Relaxed structures: ZnAl4O7

One point defect at a time was put into ZnAl4O7: Al vacancy (site 2 of 2); H interstitial. The perfect cell has 48 atoms. Its lattice was held, and the atoms relaxed.

ZnAl4O7 (C2/c), relaxed in r2SCAN:
{"group": "C2/c", "cell": {"a": 12.615, "b": 8.937, "c": 5.126, "beta": 109.47}, "sites": [["Al", "8f", 0.1124, 0.4367, 0.663], ["Al", "8f", 0.1567, 0.0872, 0.8233], ["O", "4e", 0, 0.4711, 0.25], ["O", "8f", 0.1081, 0.2434, 0.6094], ["O", "8f", 0.1091, 0.0701, 0.106], ["O", "8f", 0.1956, 0.4419, 0.032], ["Zn", "4e", 0, 0.1784, 0.25]]}

A neutral Al vacancy (site 2 of 2) in ZnAl4O7 (C2/c), 48-atom cell, spin-polarized, relaxed in r2SCAN:
47
Lattice="4.7142 -4.4684 4.7206 4.7142 4.4684 4.7206 -3.1835 0 9.7449" pbc="T T T"
O 0.047 0.581 2.886
Al 3.423 0.623 3.645
Al 0.579 -0.77 3.949
O 3.46 2.278 4.194
O 2.23 -0.375 4.503
O -0.35 -0.665 5.429
Zn 4.293 2.721 5.961
Al 2.71 -0.506 6.216
O 4.269 0.348 6.173
Al -0.117 0.773 6.42
O 2.685 -2.202 6.595
O 1.554 0.564 7.027
O 6.335 -0.495 7.242
O 5.081 2.266 7.736
O -1.108 0.6 7.853
Al 5.059 0.531 7.982
Zn 3.403 -2.656 8.421
O 3.551 -0.292 8.591
Al -0.816 -0.831 8.821
Al 1.996 0.569 8.769
O 8.265 0.57 8.966
O 1.984 2.278 9.106
O 0.841 -0.636 9.382
O 5.623 0.464 9.74
O 4.34 -2.299 10.14
Al 4.303 -0.563 10.406
Al 7.252 0.794 10.367
Zn 2.732 2.837 10.839
O 2.75 0.209 10.987
Al 1.155 -0.619 11.147
O 1.21 -2.312 11.543
O 7.546 -0.583 11.475
O -0.072 0.442 11.715
O 4.797 -0.529 12.179
O 3.546 2.27 12.518
Al 6.419 -0.764 12.834
Al 3.471 0.535 12.8
Zn 1.942 -3.014 13.225
O 1.89 -0.124 13.453
O 6.666 0.645 13.859
O 3.981 0.596 14.58
O 2.578 -2.012 14.698
O 2.774 3.418 14.888
Al 5.599 0.78 15.234
Al 2.619 -0.347 15.25
O 5.867 -0.619 16.282
Al 4.762 -0.793 17.632

A neutral H interstitial in ZnAl4O7 (C2/c), 48-atom cell, relaxed in r2SCAN:
49
Lattice="4.7142 -4.4684 4.7206 4.7142 4.4684 4.7206 -3.1835 0 9.7449" pbc="T T T"
O 0.47 0.658 2.876
Al 0.76 -0.756 3.871
Al 3.622 0.558 3.943
O 3.54 2.279 4.196
O 2.337 -0.518 4.598
H -1.304 -0.209 4.9
O -0.403 -0.524 5.256
O 4.358 0.258 5.893
Zn 4.356 2.873 5.894
Al 2.816 -0.569 6.356
Al -0.077 0.856 6.435
O 2.73 -2.287 6.629
O 1.528 0.471 7.023
O 6.348 -0.513 7.247
O 5.14 2.305 7.632
O -1.145 0.614 7.774
Al 5.108 0.583 7.9
Zn 3.638 -2.726 8.294
O 3.561 -0.276 8.324
Al -0.893 -0.797 8.807
Al 1.994 0.511 8.79
O 8.247 0.629 8.946
O 1.954 2.241 9.052
O 0.746 -0.566 9.463
O 5.56 0.543 9.672
O 4.364 -2.266 10.082
O -1.932 -0.626 10.201
Al 4.328 -0.543 10.35
Al 7.198 0.779 10.332
O 2.748 0.251 10.769
Zn 2.46 2.533 10.936
Al 1.209 -0.612 11.234
Al -1.649 0.782 11.233
O 7.459 -0.636 11.36
O 1.214 -2.328 11.504
O -0.025 0.485 11.91
O 4.799 -0.499 12.113
O 3.572 2.261 12.514
Al 6.421 -0.829 12.742
Al 3.557 0.548 12.83
O 2 -0.262 13.238
Zn 1.964 -2.877 13.254
O 6.814 0.494 13.883
O 4.037 0.494 14.567
O 2.802 -2.289 14.944
Al 2.742 -0.571 15.217
Al 5.667 0.734 15.225
O 5.837 -0.666 16.285
Al 4.779 -0.781 17.671

A neutral H interstitial in ZnAl4O7 (C2/c), 48-atom cell, relaxed in PBEsol:
49
Lattice="4.7148 -4.4984 4.6997 4.7148 4.4984 4.6997 -3.2123 0 9.7302" pbc="T T T"
O 0.461 0.66 2.865
Al 0.738 -0.763 3.867
Al 3.615 0.566 3.949
O 3.54 2.296 4.198
O 2.326 -0.525 4.596
H -1.364 -0.172 4.884
O -0.437 -0.524 5.246
O 4.355 0.257 5.873
Zn 4.356 2.922 5.872
Al 2.808 -0.577 6.359
Al -0.094 0.863 6.418
O 2.716 -2.305 6.623
O 1.517 0.479 7.016
O 6.35 -0.522 7.203
O 5.131 2.323 7.589
O -1.166 0.615 7.763
Al 5.103 0.59 7.84
Zn 3.64 -2.762 8.26
O 3.553 -0.279 8.307
Al -0.908 -0.808 8.792
Al 1.98 0.517 8.792
O 8.253 0.63 8.908
O 1.943 2.255 9.044
O 0.733 -0.578 9.46
O 5.556 0.554 9.62
O 4.348 -2.283 10.035
O -1.96 -0.632 10.184
Al 4.318 -0.548 10.286
Al 7.194 0.787 10.294
O 2.737 0.257 10.751
Zn 2.465 2.587 10.902
Al 1.192 -0.617 11.242
Al -1.677 0.789 11.21
O 7.46 -0.638 11.319
O 1.195 -2.347 11.491
O -0.054 0.494 11.896
O 4.787 -0.511 12.061
O 3.563 2.278 12.465
Al 6.409 -0.847 12.696
Al 3.529 0.55 12.757
Zn 1.943 -2.93 13.221
O 1.968 -0.269 13.208
O 6.815 0.487 13.843
O 4.017 0.498 14.504
O 2.773 -2.307 14.891
Al 2.717 -0.579 15.152
Al 5.645 0.741 15.181
O 5.821 -0.671 16.237
Al 4.754 -0.793 17.623
